Relaxed surfaces of Ni4B3 (P21/c)

Miller indices refer to the conventional cell with roughly a = 8.2 Å, b = 4.0 Å, c = 7.7 Å, beta = 110.7°. A slab's termination, or an adsorbate's site, needn't be the most stable one. Unless it was free, the lattice is the bulk crystal's, which may come from another functional.

A (100) slab (24 B and 32 Ni atoms), relaxed in r2SCAN with the first 22 atoms held:
56
Lattice="3.9992 0 0 0 7.7092 0 0 0 27.9445" pbc="T T F"
Ni 2.544 2.755 11.343
Ni 3.455 6.609 11.343
B 0.479 0.284 12.504
B 1.521 4.138 12.504
Ni 0.504 2.312 12.89
Ni 1.496 6.166 12.89
Ni 2.503 0.787 13.006
Ni 3.496 4.642 13.006
B 2.478 2.815 13.392
B 3.521 6.67 13.392
Ni 0.544 0.344 14.553
Ni 1.455 4.198 14.553
B 1.526 2.122 14.857
B 0.474 5.977 14.857
Ni 3.486 2.725 15.136
Ni 2.513 6.58 15.136
B 0.516 1.401 16.277
B 1.484 5.256 16.277
Ni 2.498 0.937 16.642
Ni 3.501 4.791 16.642
Ni 1.501 3.195 16.817
Ni 0.498 7.05 16.817
Ni 0.577 3.187 7.132
Ni 1.422 7.042 7.132
B 0.515 1.172 7.431
B 1.484 5.027 7.431
Ni 2.549 1.651 7.564
Ni 3.449 5.505 7.564
B 1.515 0.356 8.742
B 0.485 4.21 8.742
Ni 2.48 3.744 9.056
Ni 3.519 7.599 9.056
Ni 0.476 2.158 9.358
Ni 1.524 6.012 9.358
B 2.514 1.697 9.596
B 3.485 5.552 9.596
Ni 1.498 0.382 10.77
Ni 0.501 4.237 10.77
B 3.532 0.981 11.044
B 2.466 4.836 11.044
B 3.49 2.713 17.18
B 2.509 6.568 17.18
Ni 0.54 1.399 18.331
Ni 1.46 5.253 18.331
B 2.459 2.019 18.633
B 3.54 5.873 18.633
Ni 3.451 3.801 18.858
Ni 2.548 7.655 18.858
B 1.497 1.288 20.256
B 0.502 5.143 20.256
Ni 1.506 3.338 20.392
Ni 0.493 7.192 20.392
Ni 3.459 1.807 20.513
Ni 2.539 5.661 20.513
B 3.486 3.797 20.839
B 2.512 7.652 20.839

A (100) slab (24 B and 32 Ni atoms), relaxed in r2SCAN with the first 22 atoms held:
56
Lattice="3.9992 0 0 0 7.7092 0 0 0 27.9643" pbc="T T F"
Ni 0.504 2.312 11.165
Ni 1.496 6.166 11.165
Ni 2.503 0.787 11.281
Ni 3.496 4.642 11.281
B 2.478 2.815 11.667
B 3.521 6.67 11.667
Ni 0.544 0.344 12.828
Ni 1.455 4.198 12.828
B 1.526 2.122 13.133
B 0.474 5.977 13.133
Ni 3.486 2.725 13.412
Ni 2.513 6.58 13.412
B 0.516 1.401 14.553
B 1.484 5.256 14.553
Ni 2.498 0.937 14.917
Ni 3.501 4.791 14.917
Ni 1.501 3.195 15.092
Ni 0.498 7.05 15.092
B 3.483 2.73 15.456
B 2.516 6.585 15.456
Ni 0.513 1.406 16.597
Ni 1.486 5.261 16.597
B 1.464 0.43 7.109
B 0.536 4.284 7.109
Ni 3.494 0 7.422
Ni 2.504 3.855 7.422
Ni 0.506 2.258 7.598
Ni 1.494 6.113 7.598
B 2.513 1.772 7.681
B 3.486 5.626 7.681
Ni 1.514 0.449 9.083
Ni 0.486 4.303 9.083
B 3.544 1.026 9.317
B 2.455 4.881 9.317
Ni 2.519 2.755 9.603
Ni 3.48 6.61 9.603
B 0.477 0.282 10.787
B 1.522 4.137 10.787
B 2.459 2.02 16.894
B 3.54 5.874 16.894
Ni 3.46 3.793 17.157
Ni 2.538 7.647 17.157
B 1.516 1.259 18.359
B 0.483 5.113 18.359
Ni 1.492 3.279 18.568
Ni 0.507 7.134 18.568
Ni 3.497 1.763 18.883
Ni 2.502 5.618 18.883
B 3.484 3.802 19.2
B 2.515 7.657 19.2
Ni 1.417 1.161 20.39
Ni 0.582 5.016 20.39
B 0.518 2.972 20.468
B 1.482 6.827 20.468
Ni 2.532 3.356 20.794
Ni 3.467 7.211 20.794

A (001) slab (24 B and 32 Ni atoms), relaxed in r2SCAN:
56
Lattice="3.9992 0 0 0 8.0718 0 0 0 27.2886" pbc="T T F"
Ni 3.44 6.523 7.062
Ni 1.479 4.99 7.237
Ni 3.474 1.032 7.274
B 1.426 1.588 7.477
B 0.499 3.09 7.63
B 3.541 4.632 7.612
Ni 1.467 7.713 8.022
Ni 2.5 3.064 8.255
B 0.509 6.014 8.652
B 3.484 7.614 8.747
B 2.475 1.151 9.009
Ni 2.519 5.735 9.347
Ni 0.494 1.633 9.397
Ni 0.538 4.123 9.483
Ni 2.564 7.992 10.579
Ni 0.52 6.385 10.708
Ni 2.493 2.399 10.759
B 0.515 2.882 11.077
B 1.537 4.474 11.237
B 2.495 6.086 11.36
Ni 0.522 0.965 11.803
Ni 3.503 4.422 11.906
B 1.544 7.374 12.29
B 2.487 0.909 12.446
B 3.473 2.501 12.625
Ni 1.495 3.009 12.937
Ni 3.515 7.068 12.953
Ni 1.481 5.482 13.072
Ni 3.481 1.256 14.217
Ni 1.516 7.741 14.336
Ni 3.494 3.729 14.352
B 1.474 4.236 14.664
B 0.487 5.828 14.843
B 3.543 7.435 14.999
Ni 1.504 2.315 15.383
Ni 2.522 5.772 15.486
B 0.495 0.651 15.929
B 3.537 2.264 16.051
B 2.515 3.855 16.211
Ni 0.494 4.338 16.529
Ni 2.52 0.353 16.581
Ni 0.564 6.817 16.71
Ni 2.538 2.614 17.806
Ni 0.519 1.002 17.941
Ni 2.494 5.104 17.891
B 0.475 5.586 18.28
B 1.484 7.195 18.542
B 2.509 0.723 18.637
Ni 0.5 3.673 19.034
Ni 3.467 7.096 19.267
B 1.541 2.105 19.677
B 2.499 3.647 19.659
B 3.425 5.149 19.812
Ni 1.474 5.706 20.015
Ni 3.478 1.747 20.052
Ni 1.44 0.214 20.227

A (10-2) slab (36 B and 48 Ni atoms), relaxed in r2SCAN:
84
Lattice="3.9992 0 0 0 15.2655 0 0 0 24.4414" pbc="T T F"
Ni 0.456 2.45 7.154
Ni 1.544 10.082 7.154
B 0.424 4.46 7.325
B 1.575 12.092 7.325
Ni 2.549 0.239 7.378
Ni 3.449 7.871 7.378
Ni 1.389 6.199 7.474
Ni 0.611 13.832 7.474
Ni 2.456 3.981 7.669
Ni 3.542 11.614 7.669
B 0.574 0.552 7.76
B 3.39 5.818 7.797
B 1.425 8.185 7.76
B 2.609 13.45 7.797
B 1.581 1.844 8.651
B 0.419 9.476 8.651
B 2.487 7.074 8.95
B 3.512 14.707 8.95
Ni 0.513 3.732 9.242
Ni 1.487 11.365 9.242
Ni 3.525 1.466 9.299
Ni 2.473 9.099 9.299
Ni 0.502 7.381 9.534
Ni 1.498 15.014 9.534
B 2.508 3.207 9.583
B 3.491 10.839 9.583
Ni 2.575 5.26 9.797
Ni 3.424 12.892 9.797
Ni 1.483 1.86 10.803
Ni 0.516 9.493 10.803
B 1.544 3.912 11.022
B 0.456 11.545 11.022
Ni 2.505 7.335 11.111
Ni 3.494 14.968 11.111
Ni 0.522 5.625 11.358
Ni 1.477 13.258 11.358
Ni 3.506 3.332 11.471
Ni 2.492 10.964 11.471
B 1.479 0.017 11.616
B 0.521 7.649 11.616
B 2.49 5.255 11.902
B 3.509 12.888 11.902
B 0.49 1.334 12.54
B 1.509 8.967 12.54
B 3.479 6.573 12.825
B 2.52 14.206 12.825
Ni 1.507 3.258 12.97
Ni 0.493 10.891 12.97
Ni 2.522 0.964 13.084
Ni 3.477 8.597 13.084
Ni 1.495 6.887 13.331
Ni 0.505 14.52 13.331
B 3.544 2.678 13.419
B 2.455 10.31 13.419
Ni 3.483 4.729 13.638
Ni 2.516 12.362 13.638
Ni 0.575 1.33 14.645
Ni 1.424 8.963 14.645
B 0.509 3.383 14.858
Ni 3.498 6.841 14.908
B 1.491 11.016 14.858
Ni 2.501 14.474 14.908
Ni 1.526 5.124 15.143
Ni 0.474 12.756 15.143
Ni 2.513 2.857 15.199
Ni 3.486 10.49 15.199
B 1.512 7.148 15.491
B 0.487 14.781 15.491
B 3.58 4.746 15.791
B 2.419 12.379 15.791
B 1.39 0.772 16.644
B 0.61 8.405 16.644
B 2.574 6.038 16.681
B 3.425 13.67 16.681
Ni 0.457 2.608 16.773
Ni 1.543 10.241 16.773
Ni 3.389 0.39 16.967
Ni 2.61 8.023 16.967
B 2.424 2.13 17.116
Ni 0.55 6.351 17.063
B 3.575 9.763 17.116
Ni 1.45 13.984 17.063
Ni 2.455 4.14 17.287
Ni 3.543 11.773 17.287

A (101) slab (36 B and 48 Ni atoms), relaxed in r2SCAN with the first 34 atoms held:
84
Lattice="3.9992 0 0 0 12.9651 0 0 0 27.6728" pbc="T T F"
Ni 2.544 9.522 11.487
Ni 1.501 0.425 11.692
B 0.474 3.827 11.723
Ni 2.503 6.954 11.689
B 3.483 12.8 11.718
Ni 0.513 11.059 11.872
Ni 2.513 4.154 12.302
Ni 3.501 1.823 12.481
B 1.484 2.413 12.456
Ni 0.504 8.26 12.485
B 2.473 11.386 12.451
Ni 0.544 5.692 12.687
B 2.478 8.376 13.186
B 1.521 9.968 13.236
Ni 3.455 12.653 13.735
Ni 0.498 3.556 13.941
Ni 3.496 10.085 13.938
B 2.516 2.966 13.966
B 1.526 6.958 13.972
Ni 1.486 1.225 14.12
Ni 3.486 7.285 14.551
B 3.525 1.552 14.699
Ni 2.498 4.954 14.73
B 0.516 5.544 14.705
Ni 1.496 11.391 14.733
Ni 1.455 8.822 14.936
B 3.521 11.507 15.434
B 0.479 0.134 15.485
Ni 2.544 2.819 15.984
Ni 2.503 0.25 16.186
B 3.483 6.097 16.214
Ni 1.501 6.687 16.189
B 0.474 10.089 16.22
Ni 0.513 4.356 16.369
Ni 2.572 3.247 7.134
B 3.617 6.508 7.276
Ni 0.541 4.737 7.404
Ni 1.594 6.945 7.443
B 0.513 10.395 7.519
B 2.535 5.147 7.687
B 1.554 8.995 7.81
Ni 2.529 10.742 7.766
Ni 3.579 8.47 7.92
Ni 0.564 2.023 8.096
Ni 0.539 12.272 8.252
B 2.53 1.988 8.605
B 1.545 3.704 8.747
Ni 3.44 6.403 9.281
B 1.526 0.687 9.422
B 2.531 9.656 9.428
Ni 3.51 3.798 9.519
Ni 1.515 7.933 9.648
Ni 0.488 10.165 9.581
Ni 3.502 1.009 10.042
Ni 1.496 5.128 10.249
B 3.551 8.259 10.222
Ni 2.503 11.664 10.187
B 0.524 12.233 10.192
Ni 1.497 2.548 10.45
B 3.52 5.238 10.937
B 0.492 6.832 10.998
Ni 2.515 10.414 16.785
B 2.459 4.665 16.944
Ni 0.493 1.575 16.955
Ni 3.503 8.137 16.958
B 1.475 8.705 16.978
Ni 0.568 11.941 17.156
B 2.482 1.637 17.704
B 1.493 3.261 17.765
Ni 3.395 6.015 18.151
Ni 3.469 3.405 18.451
Ni 0.452 9.866 18.514
Ni 1.441 7.579 18.643
B 2.502 9.286 18.608
B 1.5 0.189 18.801
Ni 2.438 11.354 19.012
Ni 3.496 0.59 19.052
Ni 1.47 4.733 19.177
B 3.481 7.845 19.177
B 0.422 11.783 19.175
Ni 1.478 2.1 19.345
B 3.497 4.869 19.824
B 0.468 6.372 19.949
Ni 2.529 6.484 20.435

A (010) slab (36 B and 48 Ni atoms), relaxed in r2SCAN:
84
Lattice="7.7092 0 0 -2.8217 7.5626 0 0 0 25.0301" pbc="T T F"
B 4.553 0.494 7.123
Ni 5.577 2.222 7.103
Ni 3.621 3.782 7.127
Ni 1.693 6.04 7.131
B -0.202 1.788 7.187
B 5.571 4.168 7.164
Ni 3.694 7.56 7.183
B 3.624 1.835 7.729
B 0.696 0.399 7.861
Ni 1.646 2.208 7.87
Ni -0.3 3.776 7.905
B 1.75 4.235 7.984
Ni -2.069 5.921 8
Ni -0.085 7.551 8.02
B 1.053 5.665 8.938
B 3.058 3.316 8.962
B 4.276 7.057 9.028
Ni 4.98 0.015 9.112
Ni 7.032 1.557 9.109
Ni 5.132 3.726 9.087
Ni 3.175 5.375 9.052
Ni 1.131 0.067 10.011
Ni 3.171 1.597 9.968
B -0.752 3.322 10.036
Ni 1.27 3.724 9.978
Ni -0.677 5.361 9.967
B 4.961 5.664 10.034
B 0.345 7.106 9.978
B 4.51 0.454 11.036
B -0.06 1.879 11.014
Ni 3.584 3.821 11.019
B 5.635 4.219 11.016
Ni 1.675 5.96 11.024
Ni 3.764 7.468 11.039
Ni 5.561 2.17 11.087
B 0.666 0.455 11.992
B 3.769 1.868 12.024
Ni 1.711 2.18 11.981
Ni -0.245 3.835 12.007
B 1.782 4.229 12.031
Ni -2.149 5.971 11.998
Ni -0.095 7.491 12.011
Ni 4.982 0.071 13.019
Ni 7.037 1.592 13.033
B 3.105 3.334 12.999
Ni 5.132 3.728 13.023
Ni 3.176 5.382 13.049
B 1.118 5.695 13.006
B 4.221 7.108 13.038
Ni -0.674 5.393 13.944
Ni 1.124 0.094 13.991
Ni 3.213 1.603 14.006
B -0.747 3.343 14.015
Ni 1.304 3.742 14.011
B 4.947 5.683 14.016
B 0.377 7.108 13.994
B -0.073 1.898 14.996
B 5.64 4.24 14.994
Ni 3.757 7.496 15.019
B 4.542 0.456 15.052
Ni 5.565 2.202 15.063
Ni 3.618 3.839 15.052
Ni 1.717 5.966 15.062
Ni -0.245 3.836 15.943
Ni -2.145 6.006 15.921
Ni -0.092 7.547 15.918
B 0.612 0.505 16.002
Ni 1.712 2.187 15.978
B 3.835 1.898 16.092
B 1.83 4.247 16.068
Ni 4.973 0.011 17.01
Ni 6.956 1.641 17.03
B 3.137 3.327 17.046
Ni 5.188 3.787 17.125
Ni 3.242 5.354 17.16
B 4.192 7.164 17.169
B 1.263 5.728 17.301
Ni 1.194 0.002 17.847
B 5.09 5.775 17.843
Ni 3.194 1.523 17.899
B -0.684 3.394 17.867
Ni 1.267 3.781 17.903
Ni -0.69 5.34 17.927
B 0.334 7.069 17.907

A (201) slab (48 B and 64 Ni atoms), relaxed in r2SCAN with the first 41 atoms held:
112
Lattice="3.9992 0 0 0 19.7458 0 0 0 25.7767" pbc="T T F"
B 2.478 3.589 11.062
B 3.525 9.913 11.137
Ni 0.544 0.861 11.188
Ni 2.513 19.023 11.163
Ni 3.496 5.424 11.405
Ni 1.501 15.252 11.419
B 3.483 14.684 11.578
B 1.484 17.363 11.71
Ni 1.496 6.877 11.882
Ni 3.501 16.794 11.869
Ni 2.544 11.439 12.1
Ni 0.513 13.023 12.124
B 1.526 2.387 12.15
B 0.479 8.712 12.225
B 3.521 7.15 12.539
Ni 3.486 2.838 12.64
B 2.473 13.474 12.613
Ni 1.455 4.422 12.664
Ni 2.503 8.985 12.882
Ni 0.498 18.813 12.895
B 2.516 18.244 13.054
B 0.516 1.178 13.186
Ni 2.498 0.609 13.345
Ni 0.504 10.437 13.359
B 0.474 5.948 13.627
Ni 3.455 15 13.576
Ni 1.486 16.584 13.601
B 1.521 12.272 13.701
B 2.478 10.71 14.015
Ni 2.513 6.398 14.116
Ni 0.544 7.983 14.141
B 3.525 17.035 14.09
Ni 1.501 2.628 14.372
Ni 3.496 12.545 14.358
B 3.483 2.059 14.53
B 1.484 4.738 14.662
Ni 3.501 4.169 14.821
Ni 1.496 13.998 14.835
Ni 0.513 0.399 15.077
B 1.526 9.509 15.103
Ni 2.544 18.56 15.052
B 2.433 4.073 7.187
Ni 0.454 4.549 7.254
B 0.516 6.596 7.4
Ni 2.481 6.086 7.499
Ni 1.503 2.378 7.699
Ni 0.561 15.995 7.669
Ni 3.486 0.831 7.752
B 3.512 2.816 7.834
B 1.505 17.756 7.875
B 0.443 11.437 8.04
B 2.519 16.289 8.081
Ni 2.467 11.829 8.206
Ni 0.484 13.415 8.342
B 3.471 7.618 8.433
Ni 3.497 18.046 8.425
Ni 1.489 8.078 8.527
B 1.483 10.149 8.628
Ni 3.502 9.658 8.856
Ni 1.484 19.484 8.914
B 1.557 14.994 9.109
B 0.494 1.627 9.246
Ni 2.565 4.341 9.203
Ni 0.496 5.923 9.276
B 3.5 0.019 9.542
B 2.459 6.389 9.662
Ni 3.455 15.448 9.695
Ni 1.433 17.037 9.772
Ni 2.498 1.848 9.966
B 2.495 11.105 10.07
Ni 0.467 11.621 10.119
B 0.516 13.801 10.227
Ni 0.514 3.316 10.421
Ni 2.491 13.224 10.353
Ni 3.489 7.874 10.584
Ni 1.511 9.43 10.624
B 0.471 18.592 10.671
B 1.52 5.149 10.778
B 0.483 15.803 15.183
B 3.52 14.208 15.532
B 2.476 0.847 15.55
Ni 3.504 9.951 15.569
Ni 1.437 11.525 15.594
Ni 0.496 6.199 15.888
Ni 2.51 16.072 15.888
B 2.519 5.629 16.021
Ni 2.477 7.793 16.139
B 0.519 8.316 16.175
Ni 0.515 17.609 16.157
Ni 3.437 2.392 16.475
Ni 1.463 3.982 16.545
B 1.512 19.458 16.71
B 0.532 13.102 16.888
B 2.55 17.893 16.947
B 3.564 4.436 17.129
Ni 2.529 13.577 17.128
Ni 0.553 15.093 17.073
Ni 3.487 19.733 17.314
Ni 1.567 9.811 17.376
Ni 3.58 11.398 17.496
B 3.538 9.319 17.602
B 1.604 11.859 17.578
B 1.511 16.645 17.837
Ni 1.493 1.389 17.88
Ni 2.531 6.032 17.908
Ni 0.517 7.631 18.037
B 0.522 3.153 18.166
B 2.499 8.025 18.204
Ni 3.473 16.907 18.288
B 3.5 1.697 18.387
Ni 1.439 18.515 18.448
Ni 2.562 3.458 18.577
